Relaxed structures: amorphous Si77La23 oxynitride with 76% N

A learned potential made each cell by melting and quenching, and DFT then relaxed it at 0 K.

A cell of the glass, with its volume free (La10N46O14Si34), relaxed in r2SCAN+rVV10:
104
Lattice="11.0341 0 0 0 11.0341 0 0 0 11.0341" pbc="T T T"
N 6.236 9.649 0.071
N 0.41 2.037 0.249
Si 4.721 2.232 0.199
La 4.606 5.499 0.186
Si 1.54 5.766 0.343
O 2.95 9.546 0.276
Si 7.242 3.805 0.365
O 10.404 10.03 0.608
O 7.022 7.2 0.757
N 2.267 4.29 0.862
N 3.363 1.885 1.187
N 5.823 3.193 1.231
La 1.511 0.346 1.377
N 8.231 4.665 1.493
O 0.892 6.627 1.552
O 4.507 7.686 1.623
Si 3.56 9.081 1.708
Si 6.247 10.156 1.683
La 9.811 2.803 1.944
N 7.443 0.218 2.085
Si 2.678 3.145 2.14
Si 6.097 7.44 2.092
N 4.61 10.346 2.156
O 6.077 5.951 2.698
N 2.2 8.895 2.81
La 9.371 9.673 2.8
Si 1.412 7.32 2.938
N 6.715 8.761 2.867
N 1.263 2.715 3.013
Si 5.542 3.024 2.976
Si 7.547 5.158 2.959
N 3.941 3.798 3.188
N 9.196 1.113 3.597
N 5.607 1.421 3.642
O 8.466 6.342 3.631
O 2.639 6.365 3.597
Si 4.487 0.098 3.665
Si 7.443 0.818 3.774
N 6.943 3.766 3.814
N 10.418 4.621 3.81
N 0.06 7.459 3.914
N 2.87 0.376 4.015
N 0.286 10.705 3.975
Si 1.833 10.05 4.173
Si 0.646 3.647 4.342
Si 3.3 4.969 4.314
Si 9.983 6.189 4.323
Si 6.465 9.02 4.592
Si 10.37 0.835 4.808
N 4.944 9.808 4.76
N 7.615 10.265 4.81
N 1.96 4.361 5.196
N 4.556 5.447 5.366
N 7.385 1.613 5.504
N 10.987 2.367 5.494
Si 7.168 3.296 5.52
N 6.641 7.73 5.678
N 2.18 9.276 5.677
La 2.493 1.823 5.963
N 9.861 6.549 6.027
Si 3.934 9.409 6.035
La 1.463 6.914 6.057
Si 7.893 0.191 6.247
Si 5.359 6.755 6.214
N 9.656 0.045 6.275
N 8.578 3.909 6.291
Si 5.238 4.261 6.519
O 4.162 7.843 6.583
Si 9.951 2.938 6.847
Si 9.245 5.334 7.046
N 4.048 3.252 7.187
N 3.743 10.55 7.284
La 8.418 8.35 7.391
Si 2.071 10.029 7.368
N 1.131 0.359 7.46
N 5.75 5.606 7.482
N 10.589 4.349 7.605
O 7.358 10.629 7.667
Si 10.535 0.358 7.785
N 9.665 1.782 8.074
N 8.406 6.108 8.307
O 1.319 6.164 8.267
N 2.074 8.702 8.377
Si 3.492 3.353 8.718
Si 0.73 4.703 8.717
Si 6.759 5.935 8.821
O 10.124 10.266 8.932
N 1.834 3.407 9.027
N 6.164 7.529 9.273
Si 1.536 7.504 9.381
La 4.354 9.478 9.388
La 7.711 0.552 10.028
N 0.017 7.789 10.029
N 4.368 3.414 10.059
N 8.584 8.608 10.095
N 6.811 4.9 10.172
Si 10.169 9.193 10.24
O 5.446 1.025 10.427
N 0.316 4.874 10.416
N 2.617 6.673 10.441
Si 7.01 8.306 10.522
Si 1.257 3.337 10.742
La 9.232 6.17 10.697
O 8.209 2.571 10.949

A cell of the glass, with its volume free (La10N44O15Si33), relaxed in r2SCAN+rVV10:
102
Lattice="11.0022 0 0 0 11.0022 0 0 0 11.0022" pbc="T T T"
Si 7.617 1.923 0.02
Si 8.574 9.373 0.06
Si 4.349 9.032 0.24
La 1.164 10.211 0.263
O 7.332 6.556 0.61
La 10.462 3.09 0.751
N 9.883 10.066 0.818
N 4.184 2.165 1.134
O 5.076 7.809 1.113
Si 3.073 3.55 1.243
N 3.683 5.161 1.249
N 7.266 9.229 1.195
N 3.647 10.22 1.16
N 8.106 1.125 1.483
O 1.162 8.358 1.458
Si 6.697 7.633 1.636
La 10.507 6.865 1.741
Si 9.585 0.234 2.002
Si 4.129 0.608 2.012
N 0.028 1.111 2.229
O 9.928 4.608 2.212
Si 7.203 10.781 2.155
N 2.382 3.773 2.831
Si 2.972 5.463 2.811
N 5.675 0.091 2.882
O 1.502 6.232 3.035
N 2.848 0.982 3.055
N 8.56 10.452 3.178
N 6.723 7.056 3.29
La 2.543 8.537 3.289
Si 1.136 0.764 3.548
Si 2.698 2.486 3.901
N 3.878 6.335 4.019
N 1.054 10.149 4.091
La 10.753 4.122 4.304
Si 5.319 7.221 4.375
O 7.39 4.48 4.509
Si 5.606 10.338 4.466
O 4.129 2.95 4.61
Si 7.602 6.124 4.576
N 4.841 8.854 4.608
N 1.265 2.08 4.679
Si 8.735 10.357 4.817
N 9.233 6.414 4.952
O 4.65 0.406 5.331
N 9.976 0.488 5.278
N 7.11 10.473 5.435
N 9.706 9.104 5.471
Si 0.091 10.182 5.452
Si 4.97 2.019 5.605
N 6.284 6.603 5.746
N 9.292 3.085 5.813
N 6.611 2.172 5.897
Si 7.706 3.582 5.885
Si 10.027 7.505 5.992
N 0.765 7.499 6.081
O 0.873 4.47 6.369
La 2.747 5.906 6.353
Si 9.733 1.644 6.472
Si 7.025 0.685 6.746
N 1.138 10.213 6.898
O 4.217 2.035 7.044
Si 6.165 5.588 7.25
N 7.496 4.544 7.259
Si 1.381 8.509 7.274
La 7.128 8.495 7.339
N 4.667 4.783 7.378
N 8.518 0.896 7.486
N 0.092 1.819 7.522
La 3.697 10.54 7.476
Si 0.778 3.405 7.579
N 9.435 7.624 7.71
N 3.022 8.119 7.673
N 6.002 10.908 7.884
Si 4.036 3.386 7.977
Si 0.702 0.351 8.184
N 2.336 3.277 8.173
N 6.522 6.631 8.578
O 0.1 4.227 8.891
Si 10.203 8.599 8.917
La 8.656 5.524 9.047
N 0.864 8.274 8.972
N 10.413 10.444 8.951
Si 9.002 0.47 9.086
N 2.056 0.7 9.223
Si 2.412 7.508 9.224
N 2.469 5.859 9.335
Si 2.549 2.324 9.598
N 4.251 2.779 9.571
N 7.926 10.164 9.637
Si 6.295 10.69 9.554
O 5.215 9.496 9.905
Si 1.291 4.869 9.972
N 9.023 1.86 10.065
O 9.362 8.071 10.292
O 3.12 8.272 10.478
La 5.312 5.596 10.583
N 6.177 0.93 10.651
Si 5.302 2.378 10.833
N 1.881 3.342 10.878
N 6.681 3.402 10.961
O 0.16 5.488 10.98

A cell of the glass, with its volume free (La10N44O13Si32), relaxed in r2SCAN+rVV10:
99
Lattice="10.831 0 0 0 10.831 0 0 0 10.831" pbc="T T T"
N 2.565 2.616 0.064
N 8.981 10.061 0.141
Si 4.363 3.204 0.174
N 5.293 6.73 0.348
O 1.396 10.693 0.325
N 7.024 4.412 0.397
N 3.965 10.796 0.409
Si 5.562 0.482 0.514
N 5.624 2.17 0.65
La 3.506 8.495 0.783
Si 7.245 2.808 0.867
Si 1.126 3.468 1.062
Si 5.796 5.316 1.165
N 4.363 4.4 1.356
N 7.502 8.027 1.453
Si 8.07 9.689 1.598
N 1.616 4.94 1.796
N 6.629 10.706 1.753
O 0.665 2.356 2.107
O 1.404 8.574 2.116
La 10.689 6.72 2.195
La 0.178 0.16 2.334
N 7.64 2.391 2.518
Si 3.153 4.727 2.471
O 6.452 5.703 2.6
Si 7.293 7.056 2.916
N 9.052 9.802 2.966
Si 6.592 1.043 3.085
N 4.984 1.284 3.454
N 3.718 8.624 3.454
O 9.899 4.111 3.574
N 3.885 5.852 3.59
N 3.006 3.481 3.734
N 8.713 6.592 3.668
Si 2.033 8.755 3.655
Si 8.75 2.822 3.751
O 6.182 7.757 3.966
Si 4.523 7.315 4.143
O 1.326 7.344 4.294
N 1.498 10.218 4.263
N 9.623 1.477 4.366
Si 4.082 2.275 4.363
Si 8.773 10.626 4.429
N 7.165 0.361 4.549
Si 9.083 5.246 4.592
Si 3.647 4.728 4.859
N 7.983 3.91 4.969
La 0.984 3.061 5.121
La 5.104 10.102 5.133
N 4.924 3.669 5.39
N 3.199 1.355 5.524
Si 1.189 6.378 5.621
Si 1.924 0.141 5.702
N 10.329 5.725 5.739
N 2.348 5.163 5.823
Si 6.548 4.067 5.922
N 4.576 7.313 5.87
N 9.244 9.94 5.89
Si 6.188 7.162 6.353
N 0.722 1.004 6.574
N 6.7 5.612 6.669
O 2.586 9.797 6.698
La 8.937 1.463 6.816
N 6.875 8.563 6.911
O 6.722 2.926 7.134
N 1.104 7.193 7.108
Si 8.462 9.17 7.122
Si 10.349 6.628 7.275
La 4.499 2.079 7.582
N 4.921 10.364 7.735
N 1.996 3.028 7.949
La 3.21 6.602 7.929
N 9.445 8.001 7.986
Si 1.228 1.546 8.107
Si 3.328 9.999 8.159
N 8.042 10.428 8.322
O 9.226 3.229 8.379
N 9.929 5.637 8.62
Si 6.31 9.935 8.639
N 2.505 0.53 8.862
La 7.374 4.5 8.903
O 2.97 8.713 9.124
N 10.716 1.287 9.171
Si 2.594 3.786 9.315
N 4.342 3.747 9.36
Si 9.334 7.04 9.449
La 0.155 9.706 9.429
N 1.966 5.336 9.566
O 6.07 8.659 9.692
Si 9.85 2.622 9.775
N 6.387 0.306 9.882
Si 0.312 5.413 9.884
O 7.789 6.819 9.875
Si 8.087 0.348 10.012
Si 2.634 0.774 10.608
N 8.404 2.021 10.563
N 10.595 6.995 10.617
N 10.749 3.856 10.666
Si 6.657 7.612 10.8

A cell of the glass, with its volume free (La9N43O13Si32), relaxed in r2SCAN+rVV10:
97
Lattice="10.8583 0 0 0 10.8583 0 0 0 10.8583" pbc="T T T"
O 5.568 0.744 0.302
La 0.438 2.432 0.41
N 0.621 7.717 0.436
O 6.014 9.071 0.55
N 5.332 3.615 0.846
Si 0.646 9.503 0.779
N 5.763 6.571 0.943
Si 6.932 7.787 0.987
N 9.772 9.652 1.143
Si 8.693 4.701 1.383
La 7.095 1.942 1.551
O 9.369 3.205 1.615
O 9.96 5.674 1.644
Si 5.797 5.071 1.676
Si 0.313 6.735 1.834
La 3.486 7.721 1.93
N 1.8 5.997 2.006
N 1.782 9.435 1.978
N 2.585 3.104 2.066
Si 4.273 3.286 2.163
N 7.311 4.724 2.438
O 7.766 8.077 2.391
Si 9.246 8.793 2.567
N 4.265 5.057 2.743
Si 2.427 4.69 2.798
N 10.48 7.689 3.177
N 6.07 10.447 3.191
Si 1.668 10.452 3.284
N 0.567 1.035 3.396
N 5.072 2.557 3.515
N 8.992 10.083 3.645
N 3.234 10.824 3.674
Si 4.69 10.15 4.129
Si 7.416 10.462 4.12
Si 10.36 0.037 4.333
O 2.101 7.596 4.267
N 1.692 4.394 4.352
N 4.65 8.453 4.493
N 7.506 1.343 4.641
La 5.767 4.915 4.616
Si 0.544 8.083 4.605
N 0.742 9.754 4.637
La 2.628 1.96 4.675
Si 5.835 1.738 4.768
La 10.24 3.665 5.08
Si 3.418 7.645 5.261
O 4.937 0.513 5.441
O 3.557 5.991 5.494
N 9.731 0.636 5.832
Si 2.312 4.912 5.846
O 7.423 10 5.806
O 6.009 2.914 5.986
Si 8.053 0.676 6.157
N 9.231 5.527 6.318
O 6.421 6.027 6.337
N 0.328 7.686 6.313
O 3.264 3.656 6.411
N 0.624 2.382 6.692
N 3.143 8.173 6.847
N 0.966 4.987 6.968
Si 0.006 0.858 7.086
Si 10.57 6.225 7.136
Si 7.762 5.622 7.181
Si 1.502 8.692 7.246
La 5.893 8.699 7.43
N 7.459 1.316 7.608
Si 6.443 2.768 7.614
N 1.107 10.374 7.575
N 7.567 4.044 8.017
Si 0.791 3.476 8.06
Si 3.494 3.757 8.106
Si 3.241 7.081 8.338
N 3.494 5.422 8.356
N 7.511 6.756 8.416
N 4.98 2.963 8.463
N 9.998 0.755 8.578
N 1.738 7.841 8.762
N 2.207 2.968 8.911
N 10.205 6.449 8.868
N 5.152 10.276 8.935
Si 8.364 0.967 9.092
O 4.619 7.541 9.072
Si 0.275 10.454 9.131
N 10.39 3.569 9.178
Si 8.708 3.675 9.415
N 10.233 9.044 9.374
La 5.643 5.361 9.513
Si 8.625 6.501 9.644
Si 0.324 7.6 9.64
La 3.715 1.039 9.681
N 7.819 10.39 9.913
N 8.137 2.249 10.139
Si 6.107 10.297 10.312
N 8.317 4.995 10.52
Si 8.972 9.256 10.505
N 1.109 10.824 10.56
N 8.273 7.728 10.769

A cell of the glass, with its volume free (La10N44O15Si33), relaxed in r2SCAN+rVV10:
102
Lattice="11.0492 0 0 0 11.0492 0 0 0 11.0492" pbc="T T T"
N 2.446 5.085 0.009
La 0.551 6.873 0.014
N 4.055 1.874 0.293
N 6.869 8.405 0.539
N 4.278 8.743 0.549
La 6.256 10.592 0.68
La 10.261 10.84 0.653
O 5.924 3.575 0.923
N 1.732 9.386 1.126
O 10.872 2.94 1.199
O 9.502 8.544 1.262
N 1.642 1.043 1.36
Si 5.612 5.166 1.434
O 8.471 0.679 1.726
Si 2.469 4.991 1.681
La 8.413 3.031 1.768
Si 2.272 10.683 2.115
Si 0.974 2.373 2.22
N 4.078 5.301 2.301
N 1.358 6.124 2.319
O 2.171 3.487 2.395
N 3.971 10.9 2.524
La 3.293 7.929 2.797
La 4.548 2.256 2.875
N 6.49 5.294 2.89
Si 9.24 8.436 2.89
O 10.446 9.568 3.162
N 9.734 6.862 3.337
N 6.987 2.313 3.363
O 7.897 9.15 3.384
O 0.208 2.016 3.56
Si 0.399 6.601 3.637
N 1.81 10.496 3.77
Si 4.983 5.405 3.87
Si 6.957 3.9 4.072
Si 3.554 10.657 4.204
La 8.089 0.201 4.314
Si 0.547 9.463 4.359
N 8.525 4.324 4.453
N 1.133 7.865 4.501
N 5.341 3.966 4.723
Si 9.317 5.763 4.67
N 4.003 9.152 4.694
O 11.042 5.463 4.857
N 4.253 6.483 4.916
N 3.628 1.148 5.02
N 6.142 0.004 5.614
La 1.13 1.304 5.555
N 10.826 10.323 5.606
Si 4.391 7.956 5.752
O 8.862 6.781 5.868
Si 4.804 0.936 6.249
N 5.856 8.317 6.57
La 1.26 6.462 6.81
Si 5.829 9.996 6.939
La 4.726 4.34 6.981
O 3.294 7.85 7.058
Si 10.973 9.797 7.219
N 5.45 2.097 7.309
N 4.25 10.643 7.349
Si 9.279 7.278 7.378
N 10.767 8.114 7.452
N 0.066 2.204 7.581
O 1.477 10.269 7.604
O 2.599 1.492 7.847
N 8.215 2.049 7.966
Si 6.435 7.531 7.98
O 9.562 5.799 8.067
N 6.379 5.852 8.098
N 8.046 8.234 8.08
N 9.771 10.74 8.089
Si 6.656 1.322 8.205
N 2.247 4.112 8.182
N 6.855 10.636 8.225
Si 2.841 10.943 8.249
Si 9.803 1.428 8.28
Si 1.502 2.614 8.394
O 3.545 6.054 8.665
Si 3.626 7.682 8.71
Si 8.342 9.862 8.669
N 5.25 8.089 9.168
Si 8.094 2.729 9.555
N 4.827 4.028 9.575
Si 3.13 4.728 9.564
Si 6.227 5.164 9.626
Si 9.247 5.434 9.663
N 2.327 8.154 9.65
N 7.826 4.376 9.922
N 6.612 1.866 9.978
N 2.776 10.864 9.998
N 9.641 2.051 10.056
N 1.356 2.304 10.094
N 10.646 4.691 10.233
N 8.639 9.817 10.326
N 9.156 6.873 10.479
Si 5.246 2.747 10.615
Si 10.954 3.109 10.572
Si 2.815 9.28 10.826
Si 2.535 1.307 10.89
Si 5.485 7.792 10.882
N 5.729 6.065 11.046
Si 8.444 8.258 11.036

A cell of the glass, with its volume free (La10N46O14Si34), relaxed in r2SCAN+rVV10:
104
Lattice="11.1677 0 0 0 11.1677 0 0 0 11.1677" pbc="T T T"
O 4.972 2.795 0.031
N 8.992 4.976 0.096
N 2.951 5.831 0.195
Si 1.317 5.76 0.386
Si 10.371 4.068 0.526
N 9.505 9.868 0.544
N 6.125 10.959 0.54
Si 2.682 10.872 0.561
O 6.6 5.519 0.988
O 8.425 7.478 1.047
N 1.012 10.423 1.077
Si 8.2 5.845 1.336
La 8.235 0.82 1.367
N 0.504 4.83 1.444
N 9.821 2.872 1.711
Si 9.357 8.69 1.713
La 4.752 6.74 1.823
Si 5.375 10.857 1.99
La 3.77 2.385 2.141
N 3.572 10.918 2.076
N 10.845 7.974 2.225
Si 1.112 8.815 2.342
N 2.681 8.188 2.48
Si 0.602 0.061 2.621
N 5.361 9.264 2.732
N 1.271 1.628 2.84
N 5.906 0.962 2.945
N 8.836 5.406 2.869
N 8.279 9.546 2.894
Si 10.831 2.196 2.973
Si 8.91 3.728 3.013
N 10.163 0.501 3.053
O 6.715 7.115 3.087
Si 3.648 9.452 3.152
N 7.408 3.183 3.418
Si 6.833 8.702 3.433
La 0.065 5.928 3.669
N 0.964 9.944 3.68
O 4.713 5.296 3.92
Si 9.087 10.679 4.041
Si 6.828 1.743 4.096
N 10.263 3.32 4.133
N 3.964 2.675 4.48
N 8.137 0.722 4.742
O 3.566 9.704 4.747
La 7.083 5.548 4.773
Si 3.781 4.363 4.919
N 2.23 4.975 5.07
N 7.025 8.675 5.1
Si 0.27 9.281 5.209
N 9.761 9.632 5.205
La 2.198 0.749 5.292
N 0.576 7.625 5.485
N 9.107 6.842 5.692
N 6.458 2.135 5.787
Si 8.625 8.443 5.789
Si 10.417 3.398 5.86
Si 4.79 2.355 5.998
Si 8.042 1.582 6.255
N 10.948 5.017 6.262
O 1.139 10.109 6.309
N 0.722 2.667 6.409
O 8.957 2.966 6.441
Si 1.366 4.324 6.361
La 2.858 8.189 6.445
Si 10.61 6.715 6.525
N 4.49 4 6.559
Si 6.294 8.713 6.645
N 3.949 1.131 6.784
N 5.3 7.424 7.029
N 5.997 10.331 7.168
N 7.998 8.792 7.361
N 8.51 0.646 7.59
O 2.095 4.587 7.827
Si 7.571 10.38 7.823
Si 4.608 11.13 7.816
Si 3.697 4.216 8.039
N 10.734 7.251 8.121
N 3.508 9.892 8.147
Si 5.597 6.729 8.58
N 4.431 5.414 8.947
O 3.473 2.887 9.005
N 7.122 6.179 8.966
La 0.994 2.086 9.073
N 2.394 7.571 9.065
N 5.176 0.801 9.261
Si 0.688 7.649 9.28
Si 8.851 0.65 9.36
Si 3.545 8.904 9.471
N 7.707 10.393 9.507
La 8.691 7.668 9.593
N 10.473 0.48 9.882
Si 3.504 6.487 9.905
N 4.777 7.712 9.89
O 0.327 9.123 9.911
Si 4.141 1.867 10.143
Si 6.532 0.328 10.205
La 6.933 4.146 10.208
N 7.77 1.644 10.271
O 11.096 3.452 10.366
O 0.403 6.632 10.564
N 2.775 1.182 10.917
O 3.158 9.577 10.894
Si 10.86 10.291 10.864
